Relaxed structures from a DFT study of SiMe3(OH) adsorbed on Si(100)-(2×1), with one OH and one H on each dimer, and every OH on the same side of the row

They can include metastable forms and reference structures, such as a clean host or a free molecule. Learned potentials proposed many of the starting structures, and made any amorphous part.

A slab (C3H34O5Si57), relaxed in r2SCAN+rVV10 with the first 32 atoms held:
99
Lattice="10.8715 0 0 0 10.8715 0 0 0 32" pbc="T T F"
H 0.806 0.806 5.006
H 6.239 0.804 5
H 1.912 1.912 5.006
H 7.35 1.914 5
H 3.524 3.524 5.006
H 8.957 3.522 5
H 4.63 4.63 5.006
H 10.068 4.632 5
H 0.804 6.239 5
H 6.242 6.242 5.006
H 7.348 7.348 5.006
H 1.914 7.35 5
H 3.522 8.957 5
H 8.959 8.959 5.006
H 4.632 10.068 5
H 10.066 10.066 5.006
Si 0 0 5.928
Si 5.436 0 5.928
Si 2.718 2.718 5.928
Si 8.154 2.718 5.928
Si 0 5.436 5.928
Si 5.436 5.436 5.928
Si 2.718 8.154 5.928
Si 8.154 8.154 5.928
Si 4.077 1.359 7.287
Si 9.513 1.359 7.287
Si 1.359 4.077 7.287
Si 6.795 4.077 7.287
Si 4.077 6.795 7.287
Si 9.513 6.795 7.287
Si 1.359 9.513 7.287
Si 6.795 9.513 7.287
Si 8.133 0.025 8.644
Si 5.46 2.703 8.644
Si 10.848 2.739 8.645
Si 8.172 5.41 8.643
Si 2.696 5.461 8.644
Si 0.027 8.135 8.643
Si 5.412 8.176 8.643
Si 2.735 10.846 8.643
Si 1.352 1.352 9.923
Si 4.081 4.087 9.924
Si 6.786 6.787 9.921
Si 9.522 9.52 9.92
Si 6.8 1.369 10.078
Si 9.508 4.075 10.08
Si 1.362 6.799 10.082
Si 4.071 9.508 10.079
Si 2.735 2.7 11.219
Si 8.178 8.13 11.213
Si 5.433 5.44 11.266
Si 0.002 10.868 11.265
Si 5.437 0.004 11.456
Si 8.157 2.719 11.494
Si 0.004 5.429 11.468
Si 2.723 8.149 11.493
Si 4.018 1.425 12.718
Si 1.442 3.99 12.681
Si 6.722 4.147 12.745
Si 9.449 6.854 12.724
Si 6.877 9.432 12.659
Si 1.298 9.578 12.744
Si 9.58 1.29 12.762
Si 4.132 6.719 12.771
Si 2.228 0.508 13.936
Si 4.926 3.215 13.948
Si 7.652 5.948 13.948
Si 5.955 7.678 13.922
Si 10.368 8.65 13.937
Si 8.631 10.337 13.932
Si 0.52 2.23 13.95
Si 3.189 4.903 13.972
H 2.626 0.152 15.33
H 5.294 2.828 15.344
H 10.704 8.274 15.344
H 8.02 5.601 15.355
O 0.069 2.685 15.486
O 2.661 5.219 15.5
O 5.528 8.223 15.46
O 8.016 10.633 15.46
H 2.736 6.16 15.791
H 6.105 8.917 15.801
H 0.618 3.371 15.883
H 8.541 0.331 16.031
H 3.825 8.058 16.018
O 2.91 7.788 16.227
H 0.754 9.88 17.068
H 0.312 6.756 17.334
H 2.244 10.588 17.688
Si 2.337 8.104 17.763
C 1.525 9.78 17.836
H 1.564 5.779 18.102
C 1.092 6.764 18.1
H 4.514 8.798 18.724
H 1.052 9.932 18.809
H 4.263 7.062 18.923
C 3.767 8.035 18.958
H 0.606 6.91 19.067
H 3.436 8.206 19.985

A slab (C3H34O5Si57), relaxed in r2SCAN+rVV10 with the first 32 atoms held:
99
Lattice="10.8715 0 0 0 10.8715 0 0 0 32" pbc="T T F"
H 0.806 0.806 5.006
H 6.239 0.804 5
H 1.912 1.912 5.006
H 7.35 1.914 5
H 3.524 3.524 5.006
H 8.957 3.522 5
H 4.63 4.63 5.006
H 10.068 4.632 5
H 0.804 6.239 5
H 6.242 6.242 5.006
H 7.348 7.348 5.006
H 1.914 7.35 5
H 3.522 8.957 5
H 8.959 8.959 5.006
H 4.632 10.068 5
H 10.066 10.066 5.006
Si 0 0 5.928
Si 5.436 0 5.928
Si 2.718 2.718 5.928
Si 8.154 2.718 5.928
Si 0 5.436 5.928
Si 5.436 5.436 5.928
Si 2.718 8.154 5.928
Si 8.154 8.154 5.928
Si 4.077 1.359 7.287
Si 9.513 1.359 7.287
Si 1.359 4.077 7.287
Si 6.795 4.077 7.287
Si 4.077 6.795 7.287
Si 9.513 6.795 7.287
Si 1.359 9.513 7.287
Si 6.795 9.513 7.287
Si 8.132 0.025 8.644
Si 5.463 2.699 8.643
Si 10.848 2.74 8.643
Si 8.171 5.411 8.643
Si 2.697 5.46 8.644
Si 0.024 8.138 8.644
Si 5.412 8.175 8.645
Si 2.737 10.846 8.643
Si 1.35 1.351 9.92
Si 4.086 4.084 9.92
Si 6.788 6.787 9.923
Si 9.517 9.521 9.924
Si 6.797 1.362 10.082
Si 9.508 4.072 10.079
Si 1.365 6.804 10.078
Si 4.073 9.509 10.08
Si 2.742 2.694 11.213
Si 8.171 8.135 11.22
Si 10.869 0.003 11.265
Si 5.438 5.431 11.265
Si 8.159 2.713 11.492
Si 0.002 5.439 11.457
Si 2.722 8.153 11.494
Si 5.44 10.864 11.467
Si 4.013 1.417 12.721
Si 1.443 3.997 12.659
Si 6.734 4.141 12.744
Si 9.454 6.861 12.718
Si 6.878 9.426 12.683
Si 1.286 9.582 12.744
Si 9.569 1.282 12.768
Si 4.145 6.724 12.763
Si 2.216 0.511 13.946
Si 0.521 2.241 13.919
Si 4.933 3.21 13.937
Si 3.198 4.899 13.934
Si 7.664 5.943 13.936
Si 10.361 8.652 13.948
Si 5.956 7.665 13.951
Si 8.625 10.341 13.973
H 5.269 2.827 15.342
H 8.063 5.586 15.33
H 10.729 8.266 15.345
H 2.584 0.166 15.353
O 0.091 2.782 15.457
O 2.584 5.194 15.463
O 5.507 8.117 15.488
O 8.1 10.661 15.501
H 8.167 0.732 15.787
H 0.669 3.474 15.803
H 6.057 8.8 15.887
H 9.256 2.631 15.994
H 3.116 5.752 16.038
O 8.342 2.369 16.215
H 6.103 4.347 17.106
H 5.854 1.222 17.466
H 7.572 5.159 17.642
Si 7.818 2.687 17.769
C 6.911 4.313 17.84
H 7.193 0.329 18.188
C 6.668 1.287 18.193
H 9.988 3.538 18.61
H 9.862 1.793 18.849
H 6.47 4.461 18.83
C 9.306 2.732 18.893
H 6.222 1.425 19.181
H 9.015 2.901 19.932

A slab (C3H34O5Si57), relaxed in r2SCAN+rVV10 with the first 32 atoms held:
99
Lattice="10.8715 0 0 0 10.8715 0 0 0 32" pbc="T T F"
H 0.806 0.806 5.006
H 6.239 0.804 5
H 1.912 1.912 5.006
H 7.35 1.914 5
H 3.524 3.524 5.006
H 8.957 3.522 5
H 4.63 4.63 5.006
H 10.068 4.632 5
H 0.804 6.239 5
H 6.242 6.242 5.006
H 7.348 7.348 5.006
H 1.914 7.35 5
H 3.522 8.957 5
H 8.959 8.959 5.006
H 4.632 10.068 5
H 10.066 10.066 5.006
Si 0 0 5.928
Si 5.436 0 5.928
Si 2.718 2.718 5.928
Si 8.154 2.718 5.928
Si 0 5.436 5.928
Si 5.436 5.436 5.928
Si 2.718 8.154 5.928
Si 8.154 8.154 5.928
Si 4.077 1.359 7.287
Si 9.513 1.359 7.287
Si 1.359 4.077 7.287
Si 6.795 4.077 7.287
Si 4.077 6.795 7.287
Si 9.513 6.795 7.287
Si 1.359 9.513 7.287
Si 6.795 9.513 7.287
Si 8.133 0.025 8.644
Si 5.46 2.702 8.643
Si 10.848 2.739 8.645
Si 8.172 5.409 8.643
Si 2.696 5.46 8.644
Si 0.028 8.134 8.642
Si 5.411 8.176 8.643
Si 2.735 10.848 8.644
Si 1.352 1.353 9.926
Si 4.08 4.084 9.924
Si 6.784 6.785 9.918
Si 9.524 9.521 9.919
Si 6.801 1.369 10.078
Si 9.508 4.072 10.081
Si 1.362 6.798 10.081
Si 4.072 9.51 10.079
Si 2.735 2.701 11.225
Si 8.178 8.129 11.207
Si 5.432 5.436 11.264
Si 0.002 10.868 11.268
Si 5.436 0.007 11.458
Si 8.156 2.716 11.497
Si 0.005 5.426 11.465
Si 2.723 8.149 11.49
Si 4.018 1.428 12.726
Si 1.442 3.993 12.688
Si 6.72 4.145 12.745
Si 9.449 6.853 12.713
Si 6.881 9.434 12.652
Si 1.299 9.576 12.744
Si 9.579 1.287 12.768
Si 4.133 6.718 12.765
Si 2.227 0.505 13.94
Si 7.655 5.947 13.94
Si 5.962 7.676 13.908
Si 10.37 8.64 13.932
Si 8.634 10.328 13.936
Si 0.521 2.229 13.953
Si 4.921 3.222 13.956
Si 3.184 4.916 13.983
H 2.62 0.152 15.339
H 8.022 5.606 15.349
H 10.71 8.243 15.329
H 5.294 2.834 15.351
O 5.528 8.213 15.444
O 0.079 2.679 15.493
O 2.651 5.243 15.507
O 8.01 10.609 15.462
H 2.719 6.182 15.806
H 6.085 8.921 15.792
H 0.631 3.364 15.887
H 3.828 8.046 15.934
H 8.556 0.256 16.061
O 2.922 7.829 16.229
H 1.213 10.256 17.179
H 0.202 8.851 17.53
Si 2.603 8.297 17.802
C 1.099 9.393 17.839
H 4.299 10.103 17.828
H 1.449 6.185 18.35
H 4.989 8.582 18.414
C 4.099 9.215 18.434
H 3.153 6.093 18.791
C 2.279 6.749 18.785
H 0.928 9.766 18.853
H 3.953 9.548 19.465
H 2.018 6.977 19.821

A slab (C3H34O5Si57), relaxed in r2SCAN+rVV10 with the first 32 atoms held:
99
Lattice="10.8715 0 0 0 10.8715 0 0 0 32" pbc="T T F"
H 0.806 0.806 5.006
H 6.239 0.804 5
H 1.912 1.912 5.006
H 7.35 1.914 5
H 3.524 3.524 5.006
H 8.957 3.522 5
H 4.63 4.63 5.006
H 10.068 4.632 5
H 0.804 6.239 5
H 6.242 6.242 5.006
H 7.348 7.348 5.006
H 1.914 7.35 5
H 3.522 8.957 5
H 8.959 8.959 5.006
H 4.632 10.068 5
H 10.066 10.066 5.006
Si 0 0 5.928
Si 5.436 0 5.928
Si 2.718 2.718 5.928
Si 8.154 2.718 5.928
Si 0 5.436 5.928
Si 5.436 5.436 5.928
Si 2.718 8.154 5.928
Si 8.154 8.154 5.928
Si 4.077 1.359 7.287
Si 9.513 1.359 7.287
Si 1.359 4.077 7.287
Si 6.795 4.077 7.287
Si 4.077 6.795 7.287
Si 9.513 6.795 7.287
Si 1.359 9.513 7.287
Si 6.795 9.513 7.287
Si 8.133 0.025 8.644
Si 5.46 2.702 8.643
Si 10.848 2.739 8.645
Si 8.172 5.409 8.643
Si 2.696 5.46 8.644
Si 0.028 8.134 8.642
Si 5.411 8.176 8.643
Si 2.735 10.848 8.644
Si 1.352 1.353 9.926
Si 4.08 4.084 9.924
Si 6.784 6.785 9.919
Si 9.524 9.521 9.919
Si 6.801 1.369 10.078
Si 9.508 4.072 10.081
Si 1.363 6.798 10.081
Si 4.072 9.51 10.079
Si 2.735 2.7 11.225
Si 8.178 8.129 11.206
Si 5.432 5.437 11.265
Si 0.002 10.869 11.268
Si 5.436 0.007 11.458
Si 8.156 2.716 11.497
Si 0.006 5.426 11.465
Si 2.723 8.149 11.491
Si 4.018 1.428 12.726
Si 1.443 3.993 12.687
Si 6.72 4.144 12.745
Si 9.449 6.852 12.713
Si 6.881 9.434 12.652
Si 1.298 9.576 12.745
Si 9.579 1.287 12.769
Si 4.133 6.719 12.767
Si 2.227 0.506 13.94
Si 7.655 5.946 13.94
Si 5.963 7.676 13.908
Si 10.369 8.64 13.932
Si 8.633 10.328 13.936
Si 0.521 2.229 13.953
Si 4.921 3.222 13.956
Si 3.183 4.916 13.984
H 2.62 0.153 15.339
H 8.022 5.606 15.349
H 10.708 8.243 15.329
H 5.294 2.833 15.351
O 5.533 8.213 15.446
O 0.079 2.681 15.493
O 2.649 5.243 15.507
O 8.008 10.609 15.462
H 2.719 6.181 15.806
H 6.09 8.921 15.792
H 0.631 3.366 15.886
H 3.834 8.045 15.934
H 8.551 0.258 16.061
O 2.927 7.83 16.231
H 1.23 10.26 17.199
H 0.216 8.854 17.535
Si 2.616 8.294 17.806
H 4.313 10.098 17.829
C 1.112 9.392 17.851
H 1.46 6.183 18.358
H 5.005 8.576 18.409
C 4.115 9.21 18.435
H 3.168 6.086 18.784
C 2.296 6.743 18.787
H 0.939 9.755 18.867
H 3.973 9.541 19.466
H 2.044 6.97 19.826
